Relaxed surfaces of SnP2S6 (R3)

Miller indices refer to the conventional cell with roughly a = 6.0 Å, c = 19.1 Å. A slab's termination, or an adsorbate's site, needn't be the most stable one. Unless it was free, the lattice is the bulk crystal's, which may come from another functional.

A (0001) slab (4 P, 12 S and 2 Sn atoms), relaxed in r2SCAN+rVV10 with the first 8 atoms held:
18
Lattice="6.0163 0 0 -3.0081 5.2102 0 0 0 24.0032" pbc="T T F"
P 3.008 1.737 9.914
S 3.988 0.033 10.467
S 1.042 1.74 10.467
S 3.994 3.438 10.467
S -0.968 1.717 13.536
S 2.005 3.513 13.536
S -1.037 5.19 13.536
P 0 0 14.073
S 1.981 0.078 7.163
S 4.958 1.677 7.163
S 2.085 3.456 7.163
P 3.008 1.737 7.702
Sn 0 0 8.837
Sn 0 3.473 15.185
P 0 0 16.291
S 0.93 1.712 16.841
S -1.99 3.549 16.841
S 1.061 5.16 16.841

A (0001) slab (6 P, 18 S and 3 Sn atoms), relaxed in r2SCAN+rVV10 with the first 9 atoms held:
27
Lattice="6.0163 0 0 -3.0081 5.2102 0 0 0 30.3994" pbc="T T F"
S -0.968 1.717 13.536
S 2.005 3.513 13.536
S -1.037 5.19 13.536
P 0 0 14.073
Sn 0 3.473 15.211
P 0 0 16.311
S 4.051 0.003 16.863
S 0.986 1.701 16.863
S 3.988 3.506 16.863
S 1.99 0.075 7.031
S 4.957 1.686 7.031
S 2.078 3.45 7.031
P 3.008 1.737 7.579
Sn 0 0 8.687
P 3.008 1.737 9.795
S 4.019 0.067 10.341
S 1.056 1.696 10.341
S 3.949 3.447 10.341
S -1.022 1.807 20.054
S 1.954 3.422 20.054
S -0.932 5.192 20.054
P 0 3.473 20.595
Sn 3.008 1.737 21.718
P 0 3.473 22.813
S 1.014 1.81 23.366
S -1.947 3.427 23.366
S 0.934 5.183 23.366
